Relaxed structures: C2/c Cu6Sn5(110) on P63/mmc Ta4AlC3(0001)

2 cells of Cu6Sn5(110) on 15 of Ta4AlC3(0001), with [001] along [1-210]; the film is strained by +3.7% and −4.8% in the plane and +1.0% along its normal. The learned potential PET-MAD placed the film on the substrate, for up to three pairs of terminations. DFT then relaxed up to 6 Å on each side of the interface, with the rest of the substrate held and the rest of the film rigid, and the same atoms of each slab alone.

The interface (15 Al, 45 C, 48 Cu, 40 Sn and 60 Ta atoms), relaxed in r2SCAN+rVV10:
208
Lattice="-4.6777 -8.102 0 10.9146 -8.102 0 0 0 36" pbc="T T F"
Al 3.119 -12.607 6.532
Al 6.237 -12.607 6.532
Al -1.559 -9.907 6.532
Al 1.56 -9.907 6.532
Al 4.678 -9.907 6.532
Al 7.797 -9.907 6.532
Al -3.118 -7.206 6.532
Al 0 -7.206 6.532
Al 3.119 -7.206 6.532
Al 6.237 -7.206 6.532
Al 9.356 -7.206 6.532
Al -1.559 -4.505 6.532
Al 1.56 -4.505 6.532
Al 4.678 -4.505 6.532
Al 0 -1.805 6.532
Ta 4.674 -13.5 8.726
Ta 7.792 -13.5 8.726
Ta -0.004 -10.799 8.726
Ta 3.115 -10.799 8.726
Ta 6.233 -10.799 8.726
Ta 9.352 -10.799 8.726
Ta -1.563 -8.098 8.726
Ta 1.555 -8.098 8.726
Ta 4.674 -8.098 8.726
Ta 7.792 -8.098 8.726
Ta 10.911 -8.098 8.726
Ta -0.004 -5.397 8.726
Ta 3.115 -5.397 8.726
Ta 6.233 -5.398 8.726
Ta 1.556 -2.697 8.726
C 6.235 -14.403 9.919
C 1.557 -11.702 9.919
C 4.676 -11.702 9.919
C 7.794 -11.702 9.919
C -3.121 -9.001 9.919
C -0.002 -9.001 9.919
C 3.116 -9.001 9.919
C 6.235 -9.001 9.919
C 9.353 -9.001 9.919
C -1.561 -6.301 9.919
C 1.557 -6.301 9.919
C 4.676 -6.301 9.919
C 7.794 -6.301 9.919
C -0.002 -3.6 9.919
C 3.116 -3.6 9.919
Ta 3.117 -12.604 11.205
Ta 6.236 -12.604 11.205
Ta -1.56 -9.903 11.205
Ta 1.558 -9.903 11.205
Ta 4.677 -9.904 11.205
Ta 7.795 -9.903 11.205
Ta -3.12 -7.203 11.205
Ta -0.001 -7.203 11.205
Ta 3.117 -7.203 11.205
Ta 6.236 -7.203 11.205
Ta 9.354 -7.203 11.205
Ta -1.56 -4.502 11.205
Ta 1.558 -4.502 11.205
Ta 4.677 -4.502 11.205
Ta -0.001 -1.802 11.205
C 4.678 -13.504 12.53
C 7.791 -13.506 12.529
C -0.002 -10.799 12.523
C 3.118 -10.8 12.526
C 6.233 -10.802 12.522
C 9.348 -10.801 12.523
C -1.56 -8.101 12.525
C 1.559 -8.106 12.526
C 4.672 -8.106 12.527
C 7.788 -8.104 12.526
C 10.911 -8.1 12.527
C -0.005 -5.407 12.526
C 3.116 -5.403 12.526
C 6.234 -5.402 12.525
C 1.557 -2.694 12.518
Ta 0.004 -3.599 13.848
Ta 6.245 -14.41 13.881
Ta 1.552 -11.689 13.86
Ta 4.681 -11.692 13.879
Ta 7.787 -11.713 13.873
Ta -3.115 -8.997 13.874
Ta -0.012 -9.001 13.877
Ta 3.116 -8.997 13.883
Ta 6.232 -9.012 13.881
Ta 9.356 -8.998 13.863
Ta -1.564 -6.307 13.883
Ta 1.562 -6.303 13.864
Ta 4.668 -6.32 13.872
Ta 7.795 -6.306 13.867
Ta 3.111 -3.593 13.865
C 3.13 -12.593 15.116
C 6.229 -7.218 15.139
C 9.342 -7.201 15.144
C -1.577 -4.507 15.14
C 1.565 -4.515 15.143
C 4.671 -4.511 15.113
C 0.004 -1.769 15.131
C 6.237 -12.606 15.158
C -1.55 -9.88 15.171
C 1.542 -9.902 15.165
C 4.683 -9.894 15.168
C 7.776 -9.912 15.156
C -3.118 -7.209 15.186
C -0.009 -7.21 15.154
C 3.124 -7.209 15.181
Ta 4.674 -13.513 16.335
Ta -0.019 -10.842 16.339
Ta 3.128 -10.8 16.329
Ta 1.544 -8.101 16.322
Ta 7.787 -8.11 16.341
Ta -0.02 -5.396 16.293
Ta 3.128 -5.382 16.323
Ta 6.242 -5.393 16.267
Ta -1.542 -2.696 16.27
Ta 1.541 -2.703 16.274
Ta 7.783 -13.5 16.365
Ta 6.231 -10.819 16.377
Ta -1.561 -8.085 16.385
Ta 4.68 -8.125 16.394
Ta 10.877 -8.089 16.359
Cu 0.129 -3.659 18.344
Cu 8.294 -11.761 18.393
Cu 6.373 -6.887 18.388
Cu 4.91 -4.821 18.439
Cu 2.821 -3.575 18.404
Cu 9.707 -9.349 18.468
Cu 2.823 -8.55 18.532
Cu 8.883 -6.982 18.529
Cu 4.454 -10.267 18.589
Cu -1.422 -5.891 18.552
Sn 2.948 -12.52 18.662
Sn -3.134 -9.158 18.729
Sn 1.46 -6.162 18.744
Sn 0.287 -9.38 18.759
Sn 6.252 -13.354 18.885
Sn 6.9 -9.521 18.881
Sn 4.38 -7.07 20.022
Cu -1.026 -7.711 20.2
Sn -1.151 -3.078 20.43
Cu 4.732 -11.724 20.539
Cu 1.521 -3.494 20.497
Cu 7.168 -7.566 20.588
Sn 9.842 -8.025 20.807
Cu -0.015 -5.509 20.84
Sn 4.202 -3.88 20.759
Cu 5.389 -9.383 21.194
Sn 2.846 -9.931 21.351
Cu 2.461 -5.716 21.442
Cu 5.806 -13.737 21.538
Cu 0.188 -9.604 21.503
Sn 2.927 -13.326 21.602
Cu 7.92 -9.719 21.559
Sn -2.562 -9.278 21.651
Sn -2.463 -6.078 21.685
Cu 3.69 -7.695 22.577
Sn 0.873 -7.399 22.632
Sn 6.309 -11.458 22.677
Cu -1.939 -3.674 22.725
Cu 1.192 -11.621 22.843
Cu -4.271 -7.602 22.953
Sn 1.001 -3.874 23.048
Sn 6.466 -7.874 23.11
Sn 9.416 -9.402 23.708
Sn 3.959 -5.351 23.708
Cu 4.684 -9.666 23.839
Cu -0.774 -5.615 23.839
Sn 4.905 -13.884 24.135
Sn -0.552 -9.833 24.135
Cu 6.855 -5.513 24.142
Cu 1.398 -1.462 24.142
Sn 3.011 -11.226 25.118
Sn -2.446 -7.175 25.118
Sn 8.4 -12.129 25.165
Cu 5.651 -11.636 25.238
Sn 2.943 -8.078 25.165
Cu 0.193 -7.585 25.238
Cu 8.01 -7.501 25.325
Cu 2.553 -3.45 25.325
Cu 10.613 -7.889 25.438
Cu 5.156 -3.838 25.438
Sn 6.129 -9.165 26.058
Sn 0.672 -5.114 26.058
Cu 8.834 -9.63 26.375
Cu 3.377 -5.579 26.375
Cu 6.504 -13.679 26.459
Cu 1.047 -9.627 26.459
Sn 6.103 -6.058 26.655
Sn 0.645 -2.006 26.655
Cu 7.149 -11.369 27.361
Cu 4.26 -7.723 27.429
Cu 1.691 -7.318 27.361
Cu -1.197 -3.672 27.429
Cu 1.983 -11.67 27.564
Cu -3.475 -7.619 27.564
Sn 9.463 -7.348 27.833
Sn 4.005 -3.297 27.833
Sn 4.661 -11.986 27.865
Sn -0.796 -7.936 27.865
Cu 3.005 -13.76 28.613
Cu -2.453 -9.709 28.613
Cu 5.637 -9.634 28.623
Cu 0.179 -5.583 28.623
Sn 2.791 -9.462 28.786
Sn -2.666 -5.411 28.786
Sn 8.386 -9.883 29.166
Sn 2.929 -5.832 29.166
Sn 5.811 -7.189 29.572
Sn 0.354 -3.138 29.572

The strained slab of C2/c Cu6Sn5(110) alone (48 Cu and 40 Sn atoms), relaxed in r2SCAN+rVV10:
88
Lattice="-4.6777 -8.102 0 10.9146 -8.102 0 0 0 25.6" pbc="T T F"
Sn 3.058 -11.94 7.086
Sn -2.399 -7.889 7.086
Cu 5.939 -15.657 7.341
Cu 0.482 -11.607 7.341
Cu 8.047 -11.509 7.368
Cu 2.59 -7.458 7.368
Sn 6.271 -9.768 7.849
Sn 0.814 -5.717 7.849
Sn 6.398 -13.251 7.971
Sn 0.94 -9.2 7.971
Cu 3.635 -9.633 8.174
Cu -1.822 -5.582 8.174
Cu 4.001 -14.136 8.321
Cu -1.457 -10.085 8.321
Cu 6.202 -5.51 8.334
Cu 0.745 -1.459 8.334
Sn 4.398 -7.178 9.037
Sn -1.06 -3.127 9.037
Cu 4.657 -11.684 9.347
Cu -0.801 -7.633 9.347
Cu 7.027 -7.633 9.394
Cu 1.569 -3.582 9.394
Sn 9.693 -8.139 9.632
Sn 4.236 -4.088 9.632
Cu 5.251 -9.408 10.304
Cu -0.206 -5.357 10.304
Cu 7.841 -9.798 10.391
Cu 2.384 -5.747 10.391
Cu 5.55 -13.776 10.552
Sn 2.861 -13.297 10.593
Cu 0.093 -9.725 10.552
Sn -2.596 -9.246 10.593
Sn 2.726 -10.125 10.671
Sn -2.731 -6.074 10.671
Cu 3.588 -7.731 11.533
Cu -1.869 -3.68 11.533
Sn 6.291 -11.514 11.599
Sn 0.834 -7.463 11.599
Cu 1.035 -11.725 11.882
Cu -4.423 -7.674 11.882
Sn 6.443 -7.92 12.056
Sn 0.986 -3.869 12.056
Sn 9.318 -9.444 12.673
Sn 3.861 -5.393 12.673
Cu 4.585 -9.708 12.804
Cu -0.872 -5.657 12.804
Sn 4.807 -13.926 13.1
Sn -0.65 -9.875 13.1
Cu 6.757 -5.555 13.107
Cu 1.299 -1.504 13.107
Sn 8.302 -12.172 14.13
Sn 2.913 -11.268 14.083
Sn 2.845 -8.121 14.13
Sn -2.544 -7.217 14.083
Cu 5.553 -11.679 14.203
Cu 0.095 -7.628 14.203
Cu 7.912 -7.543 14.29
Cu 2.455 -3.492 14.29
Cu 10.515 -7.931 14.403
Cu 5.058 -3.88 14.403
Sn 6.031 -9.207 15.023
Sn 0.574 -5.156 15.023
Cu 8.736 -9.672 15.34
Cu 3.279 -5.621 15.34
Cu 6.406 -13.721 15.424
Cu 0.948 -9.67 15.424
Sn 6.004 -6.1 15.62
Sn 0.547 -2.049 15.62
Cu 7.051 -11.411 16.326
Cu 1.593 -7.36 16.326
Cu 4.162 -7.765 16.394
Cu -1.295 -3.714 16.394
Cu 1.885 -11.712 16.529
Cu -3.573 -7.661 16.529
Sn 4.563 -12.029 16.83
Sn -0.894 -7.978 16.83
Sn 9.365 -7.39 16.798
Sn 3.907 -3.339 16.798
Cu 5.538 -9.676 17.588
Cu 7.584 -5.701 17.578
Cu 0.081 -5.625 17.588
Cu 2.127 -1.65 17.578
Sn 2.693 -9.504 17.751
Sn -2.764 -5.453 17.751
Sn 8.288 -9.925 18.131
Sn 2.831 -5.874 18.131
Sn 5.713 -7.231 18.537
Sn 0.256 -3.18 18.537

The interface (15 Al, 45 C, 48 Cu, 40 Sn and 60 Ta atoms), relaxed in r2SCAN+rVV10:
208
Lattice="-4.6777 -8.102 0 10.9146 -8.102 0 0 0 35.84" pbc="T T F"
Al 3.119 -12.607 6.542
Al 6.237 -12.607 6.542
Al -1.559 -9.907 6.542
Al 1.56 -9.907 6.542
Al 4.678 -9.907 6.542
Al 7.797 -9.907 6.542
Al -3.118 -7.206 6.542
Al 0 -7.206 6.542
Al 3.119 -7.206 6.542
Al 6.237 -7.206 6.542
Al 9.356 -7.206 6.542
Al -1.559 -4.505 6.542
Al 1.56 -4.505 6.542
Al 4.678 -4.505 6.542
Al 0 -1.805 6.542
Ta 4.674 -13.5 8.736
Ta 7.792 -13.5 8.736
Ta -0.004 -10.799 8.736
Ta 3.115 -10.799 8.736
Ta 6.233 -10.799 8.736
Ta 9.352 -10.799 8.736
Ta -1.563 -8.098 8.736
Ta 1.555 -8.098 8.736
Ta 4.674 -8.098 8.736
Ta 7.792 -8.098 8.736
Ta 10.911 -8.098 8.736
Ta -0.004 -5.397 8.736
Ta 3.115 -5.397 8.736
Ta 6.233 -5.398 8.736
Ta 1.556 -2.697 8.736
C 6.235 -14.403 9.929
C 1.557 -11.702 9.929
C 4.676 -11.702 9.929
C 7.794 -11.702 9.929
C -3.121 -9.001 9.929
C -0.002 -9.001 9.929
C 3.116 -9.001 9.929
C 6.235 -9.001 9.929
C 9.353 -9.001 9.929
C -1.561 -6.301 9.929
C 1.557 -6.301 9.929
C 4.676 -6.301 9.929
C 7.794 -6.301 9.929
C -0.002 -3.6 9.929
C 3.116 -3.6 9.929
Ta 3.117 -12.604 11.215
Ta 6.236 -12.604 11.215
Ta -1.56 -9.903 11.215
Ta 1.558 -9.903 11.215
Ta 4.677 -9.904 11.215
Ta 7.795 -9.903 11.215
Ta -3.12 -7.203 11.215
Ta -0.001 -7.203 11.215
Ta 3.117 -7.203 11.215
Ta 6.236 -7.203 11.215
Ta 9.354 -7.203 11.215
Ta -1.56 -4.502 11.215
Ta 1.558 -4.502 11.215
Ta 4.677 -4.502 11.215
Ta -0.001 -1.802 11.215
C 4.664 -13.499 12.542
C 7.788 -13.497 12.531
C 0 -10.81 12.535
C 3.117 -10.808 12.541
C 6.232 -10.806 12.544
C 9.354 -10.801 12.544
C -1.562 -8.101 12.53
C 1.561 -8.101 12.534
C 4.683 -8.106 12.537
C 7.792 -8.1 12.545
C 10.905 -8.097 12.532
C 0.003 -5.396 12.528
C 3.116 -5.407 12.537
C 6.234 -5.408 12.54
C 1.559 -2.703 12.528
Ta 6.214 -14.392 13.867
Ta 1.57 -11.717 13.88
Ta 4.678 -11.704 13.906
Ta 7.793 -11.695 13.883
Ta -3.126 -9.003 13.862
Ta -0.003 -9.001 13.859
Ta 3.125 -9.012 13.877
Ta 6.239 -9.017 13.896
Ta 9.362 -9 13.888
Ta -1.56 -6.293 13.859
Ta 1.555 -6.294 13.886
Ta 4.674 -6.307 13.894
Ta 7.783 -6.298 13.908
Ta 0.01 -3.6 13.888
Ta 3.103 -3.617 13.881
C -1.564 -9.905 15.115
C 1.568 -9.898 15.124
C -3.124 -7.193 15.111
C -0.016 -7.202 15.134
C -1.525 -4.473 15.145
C 3.104 -12.613 15.208
C 6.22 -12.597 15.194
C 4.686 -9.915 15.188
C 7.805 -9.908 15.167
C 3.097 -7.184 15.155
C 6.231 -7.208 15.193
C 9.336 -7.195 15.171
C 1.569 -4.517 15.193
C 4.654 -4.529 15.152
C 0.007 -1.813 15.175
Ta -3.09 -5.387 16.25
Ta 0.003 -10.816 16.26
Ta -4.665 -8.083 16.288
Ta -1.585 -8.111 16.3
Ta 1.549 -8.095 16.32
Ta 4.642 -8.105 16.307
Ta -0.007 -5.412 16.345
Ta 1.574 -2.688 16.339
Ta 4.662 -13.523 16.424
Ta 3.109 -10.819 16.356
Ta 6.258 -10.8 16.394
Ta 9.345 -10.799 16.37
Ta 7.804 -8.116 16.366
Ta 3.121 -5.42 16.42
Ta 6.211 -5.391 16.398
Cu -1.219 -9.864 18.326
Cu 7.468 -6.54 18.425
Cu 1.189 -0.961 18.412
Cu 8.224 -12.125 18.531
Cu 4.702 -4.077 18.514
Sn 6.822 -14.417 18.619
Sn 1.375 -9.817 18.627
Cu 9.592 -7.941 18.568
Cu 2.837 -7.595 18.579
Cu 2.492 -12.241 18.7
Sn 0.085 -3.784 18.735
Sn 4.979 -11.539 18.821
Sn -0.532 -7.073 18.758
Sn 5.41 -8.197 18.934
Sn 7.963 -9.677 19.328
Sn 2.816 -5.255 19.751
Cu 5.743 -5.712 20.133
Cu 3.375 -9.823 20.261
Cu -0.166 -1.559 20.301
Cu -2.252 -5.73 20.394
Sn 3.947 -14.375 20.637
Sn -1.992 -10.066 20.687
Cu -1.605 -3.425 20.921
Cu 3.922 -7.426 21.02
Cu 1.029 -3.821 21.235
Sn 1.476 -11.525 21.333
Cu 6.549 -7.8 21.274
Cu 4.27 -11.881 21.351
Cu -1.083 -7.723 21.355
Sn -3.953 -7.469 21.385
Sn 1.514 -8.228 21.529
Sn 6.912 -12.222 21.62
Cu 7.766 -9.818 22.275
Sn 4.979 -9.584 22.439
Cu 2.274 -5.792 22.353
Sn -0.497 -5.477 22.484
Cu -0.24 -9.789 22.715
Cu 5.247 -13.812 22.799
Sn 5.121 -5.99 22.835
Sn -0.402 -1.983 22.895
Sn 8.018 -7.52 23.496
Sn 2.561 -3.469 23.496
Cu 8.743 -11.835 23.628
Cu 3.286 -7.784 23.628
Cu 6.237 -15.784 23.931
Sn 3.508 -12.002 23.923
Cu 0.779 -11.733 23.931
Sn -1.95 -7.951 23.923
Sn 7.041 -13.389 24.854
Sn 7.029 -10.234 24.924
Sn 1.583 -9.338 24.854
Sn 1.572 -6.183 24.924
Cu 4.219 -9.746 25.035
Cu -1.238 -5.695 25.035
Cu 6.597 -5.611 25.13
Cu 1.14 -1.56 25.13
Cu 4.526 -14.109 25.24
Cu -0.931 -10.058 25.24
Sn 4.695 -7.262 25.876
Sn -0.762 -3.211 25.876
Cu 5.149 -11.78 26.215
Cu -0.309 -7.729 26.215
Cu 7.438 -7.722 26.173
Cu 1.981 -3.671 26.173
Sn 10.148 -8.223 26.453
Sn 4.69 -4.171 26.453
Cu 5.761 -9.422 27.028
Cu 0.304 -5.371 27.028
Cu 8.292 -9.894 27.239
Cu 2.834 -5.843 27.239
Cu 6.054 -13.823 27.346
Cu 0.597 -9.772 27.346
Sn 3.394 -13.518 27.627
Sn -2.063 -9.467 27.627
Sn 3.246 -10.141 27.652
Sn -2.212 -6.09 27.652
Cu 1.568 -11.878 28.429
Cu -3.889 -7.827 28.429
Cu 4.101 -7.728 28.465
Cu -1.356 -3.677 28.465
Sn 6.766 -11.621 28.626
Sn 1.309 -7.57 28.626
Sn 7.083 -7.974 28.973
Sn 1.625 -3.923 28.973
Cu 5.194 -9.73 29.403
Sn 9.862 -9.358 29.392
Cu -0.264 -5.679 29.403
Sn 4.404 -5.307 29.392

The strained slab of C2/c Cu6Sn5(110) alone (48 Cu and 40 Sn atoms), relaxed in r2SCAN+rVV10:
88
Lattice="-4.6777 -8.102 0 10.9146 -8.102 0 0 0 25.6" pbc="T T F"
Sn 1.858 -10.247 7.01
Sn 6.848 -14.163 7.287
Sn 4.53 -8.148 7.752
Sn -0.777 -3.973 7.894
Sn -0.514 -7.154 8.001
Sn 4.957 -11.296 8.127
Cu 6.936 -7.379 8.116
Cu 7.49 -11.953 8.339
Cu 2.021 -7.871 8.339
Cu 10.099 -7.879 8.347
Cu 2.535 -12.37 8.422
Cu -2.954 -8.136 8.445
Cu 4.732 -3.727 8.389
Sn 8.199 -9.557 8.883
Sn 2.78 -5.444 8.904
Cu 0.401 -9.52 9.15
Cu 5.513 -5.838 9.382
Sn 2.702 -2.252 9.354
Cu 0.064 -1.795 9.393
Sn 3.948 -14.237 9.544
Cu 3.144 -9.815 9.549
Cu -2.305 -5.786 9.5
Cu 3.851 -7.513 10.334
Cu -1.633 -3.458 10.386
Cu 6.546 -7.821 10.517
Cu 0.994 -3.848 10.451
Cu -1.337 -7.901 10.562
Sn -4.136 -7.415 10.633
Cu 4.133 -11.874 10.654
Sn 1.42 -11.55 10.673
Sn 6.785 -12.283 10.891
Sn 1.337 -8.123 11.056
Cu 7.683 -9.855 11.576
Sn 4.927 -9.6 11.621
Cu 2.247 -5.763 11.576
Sn -0.573 -5.598 11.599
Cu -0.429 -9.889 11.831
Cu 5.062 -13.882 11.977
Sn 5.057 -6.029 12.088
Sn -0.401 -1.98 12.116
Sn 7.935 -7.537 12.74
Sn 2.478 -3.486 12.74
Cu 8.66 -11.851 12.871
Cu 3.203 -7.8 12.871
Cu 6.153 -15.8 13.175
Sn 3.424 -12.018 13.167
Cu 0.696 -11.749 13.175
Sn -2.033 -7.967 13.167
Sn 6.957 -13.406 14.098
Sn 1.5 -9.355 14.098
Sn 6.946 -10.251 14.168
Sn 1.488 -6.2 14.168
Cu 4.135 -9.762 14.278
Cu -1.322 -5.711 14.278
Cu 6.513 -5.628 14.374
Cu 1.056 -1.577 14.374
Cu 4.443 -14.126 14.483
Cu -1.015 -10.075 14.483
Sn 4.612 -7.278 15.12
Sn -0.846 -3.227 15.12
Cu 7.355 -7.738 15.417
Cu 1.897 -3.687 15.417
Cu 5.065 -11.797 15.459
Cu -0.392 -7.746 15.459
Sn 10.064 -8.239 15.697
Sn 4.607 -4.188 15.697
Cu 5.678 -9.438 16.272
Cu 0.22 -5.387 16.272
Cu 8.208 -9.911 16.483
Cu 2.751 -5.86 16.483
Cu 5.97 -13.839 16.59
Cu 0.513 -9.788 16.59
Sn 3.311 -13.535 16.87
Sn 3.162 -10.158 16.896
Sn -2.147 -9.484 16.87
Sn -2.295 -6.107 16.896
Cu 1.485 -11.894 17.673
Cu -3.972 -7.843 17.673
Cu 4.018 -7.744 17.709
Cu -1.44 -3.693 17.709
Sn 6.683 -11.637 17.87
Sn 1.225 -7.586 17.87
Sn 6.999 -7.99 18.217
Sn 1.542 -3.939 18.217
Cu 5.11 -9.747 18.647
Sn 9.778 -9.375 18.636
Cu -0.347 -5.696 18.647
Sn 4.321 -5.324 18.636

The interface (15 Al, 45 C, 48 Cu, 40 Sn and 60 Ta atoms), relaxed in r2SCAN+rVV10:
208
Lattice="-4.6777 -8.102 0 10.9146 -8.102 0 0 0 36" pbc="T T F"
Al 3.119 -12.607 6.536
Al 6.237 -12.607 6.536
Al -1.559 -9.907 6.536
Al 1.56 -9.907 6.536
Al 4.678 -9.907 6.536
Al 7.797 -9.907 6.536
Al -3.118 -7.206 6.536
Al 0 -7.206 6.536
Al 3.119 -7.206 6.536
Al 6.237 -7.206 6.536
Al 9.356 -7.206 6.536
Al -1.559 -4.505 6.536
Al 1.56 -4.505 6.536
Al 4.678 -4.505 6.536
Al 0 -1.805 6.536
Ta 4.674 -13.5 8.73
Ta 7.792 -13.5 8.73
Ta -0.004 -10.799 8.73
Ta 3.115 -10.799 8.73
Ta 6.233 -10.799 8.73
Ta 9.352 -10.799 8.73
Ta -1.563 -8.098 8.73
Ta 1.555 -8.098 8.73
Ta 4.674 -8.098 8.73
Ta 7.792 -8.098 8.73
Ta 10.911 -8.098 8.73
Ta -0.004 -5.397 8.73
Ta 3.115 -5.397 8.73
Ta 6.233 -5.398 8.73
Ta 1.556 -2.697 8.73
C 6.235 -14.403 9.923
C 1.557 -11.702 9.923
C 4.676 -11.702 9.923
C 7.794 -11.702 9.923
C -3.121 -9.001 9.923
C -0.002 -9.001 9.923
C 3.116 -9.001 9.923
C 6.235 -9.001 9.923
C 9.353 -9.001 9.923
C -1.561 -6.301 9.923
C 1.557 -6.301 9.923
C 4.676 -6.301 9.923
C 7.794 -6.301 9.923
C -0.002 -3.6 9.923
C 3.116 -3.6 9.923
Ta 3.117 -12.604 11.21
Ta 6.236 -12.604 11.21
Ta -1.56 -9.903 11.21
Ta 1.558 -9.903 11.21
Ta 4.677 -9.904 11.21
Ta 7.795 -9.903 11.21
Ta -3.12 -7.203 11.21
Ta -0.001 -7.203 11.21
Ta 3.117 -7.203 11.21
Ta 6.236 -7.203 11.21
Ta 9.354 -7.203 11.21
Ta -1.56 -4.502 11.21
Ta 1.558 -4.502 11.21
Ta 4.677 -4.502 11.21
Ta -0.001 -1.802 11.21
C 4.674 -13.503 12.524
C 7.793 -13.503 12.536
C -0.006 -10.801 12.527
C 3.116 -10.794 12.528
C 6.244 -10.803 12.532
C -1.565 -8.097 12.531
C 1.563 -8.091 12.529
C 4.683 -8.099 12.535
C 7.797 -8.106 12.534
C 10.906 -8.104 12.532
C 0 -5.403 12.54
C 3.116 -5.402 12.536
C 6.233 -5.404 12.525
C -1.557 -2.706 12.539
C 1.552 -2.704 12.535
Ta 6.235 -14.4 13.873
Ta 1.563 -11.699 13.855
Ta 4.67 -11.697 13.855
Ta 7.798 -11.711 13.887
Ta -3.135 -9.009 13.865
Ta 0.009 -8.99 13.857
Ta 3.13 -8.994 13.876
Ta 6.247 -9 13.874
Ta 9.356 -9.02 13.891
Ta -1.557 -6.293 13.88
Ta 1.563 -6.292 13.897
Ta 4.663 -6.297 13.89
Ta 7.791 -6.297 13.866
Ta 0.002 -3.613 13.898
Ta 3.119 -3.606 13.877
C 3.115 -12.598 15.134
C 6.234 -12.621 15.148
C -1.561 -9.881 15.12
C 1.569 -9.897 15.127
C 4.68 -9.876 15.147
C -3.163 -7.186 15.139
C 6.248 -7.221 15.146
C 9.34 -7.213 15.131
C 7.814 -9.902 15.184
C 0.004 -7.189 15.162
C 3.14 -7.187 15.188
C -1.568 -4.521 15.177
C 1.57 -4.513 15.208
C 4.664 -4.509 15.151
C -0.009 -1.8 15.181
Ta 4.672 -13.516 16.292
Ta -0.002 -10.79 16.272
Ta 3.131 -10.805 16.304
Ta 6.231 -10.817 16.286
Ta -1.598 -8.078 16.265
Ta 1.582 -8.095 16.321
Ta 6.235 -5.408 16.282
Ta 1.582 -2.699 16.302
Ta 4.713 -8.1 16.372
Ta 7.806 -8.093 16.388
Ta 10.872 -8.081 16.361
Ta -3.113 -5.391 16.39
Ta 0.002 -5.415 16.381
Ta 3.12 -5.388 16.417
Ta -1.557 -2.726 16.385
Sn 1.533 -11.646 18.549
Cu 7.497 -11.425 18.518
Cu 6.04 -9.319 18.498
Sn -0.177 -8.925 18.521
Cu 1.349 -6.708 18.53
Cu 3.382 -3.309 18.539
Cu 4.818 -14.861 18.595
Sn 4.804 -11.889 18.636
Sn -3.185 -7.537 18.687
Sn 6.557 -6.79 18.793
Sn 8.949 -9.317 18.934
Sn 0.774 -2.909 18.936
Sn 3.31 -8.701 18.971
Sn -1.584 -5.052 18.969
Sn 3.22 -5.566 19.908
Cu 3.63 -13.396 20.321
Cu -1.953 -9.438 20.33
Cu 0.596 -5.175 20.28
Cu 0.126 -0.784 20.459
Cu 5.766 -4.957 20.576
Cu 2.801 -11.005 20.755
Sn 6.522 -11.309 20.945
Cu 5.019 -7.33 21.032
Sn 0.133 -7.623 21.088
Cu -2.683 -7.229 21.283
Cu -0.372 -3.143 21.327
Sn 5.419 -14.782 21.523
Sn -0.119 -10.877 21.539
Cu 4.455 -9.667 22.019
Cu -1.065 -5.457 22.157
Cu 1.856 -9.3 22.352
Cu 9.557 -9.166 22.443
Cu 7.336 -13.302 22.468
Cu 4.179 -5.228 22.486
Sn 6.853 -8.717 22.572
Sn 7.08 -5.607 22.603
Sn 1.454 -1.588 22.606
Sn 1.501 -4.768 22.7
Sn 3.53 -7.546 23.427
Sn 8.927 -11.464 23.51
Cu 6.094 -11.212 23.537
Cu 0.781 -7.186 23.571
Cu 8.688 -7.27 23.839
Cu 3.231 -3.22 23.839
Sn 3.289 -11.055 23.966
Sn -2.168 -7.004 23.966
Sn 5.885 -13.584 24.593
Sn 0.427 -9.533 24.593
Cu 5.139 -9.281 24.772
Cu -0.318 -5.23 24.772
Sn 4.941 -5.023 25.037
Sn -0.516 -0.972 25.037
Cu 3.008 -13.402 25.106
Cu -2.449 -9.351 25.106
Sn 6.962 -10.848 26.043
Sn 6.824 -7.685 26.013
Sn 1.504 -6.798 26.043
Sn 1.366 -3.634 26.013
Cu 4.201 -7.307 26.107
Cu -1.256 -3.256 26.107
Cu 1.817 -11.415 26.251
Cu -3.64 -7.364 26.251
Cu 9.35 -6.948 26.323
Cu 3.892 -2.897 26.323
Sn 3.67 -9.768 27.032
Sn -1.788 -5.717 27.032
Cu 6.459 -13.303 27.264
Cu 1.002 -9.252 27.264
Cu 8.78 -9.242 27.275
Cu 3.323 -5.192 27.275
Sn 3.823 -12.833 27.637
Sn -1.634 -8.782 27.637
Cu 8.122 -11.681 28.286
Cu 5.65 -11.171 28.317
Cu 2.665 -7.63 28.286
Cu 0.192 -7.12 28.317
Cu 7.766 -7.19 28.478
Cu 2.309 -3.139 28.478
Sn 5.063 -6.753 28.705
Sn -0.395 -2.702 28.705
Sn 5.735 -15.472 28.753
Sn 0.277 -11.421 28.753
Cu 4.62 -9.178 29.324
Cu -0.838 -5.127 29.324
Cu 6.719 -5.022 29.348
Cu 1.261 -0.971 29.348
Sn 7.22 -9.5 29.582
Sn 1.763 -5.449 29.582
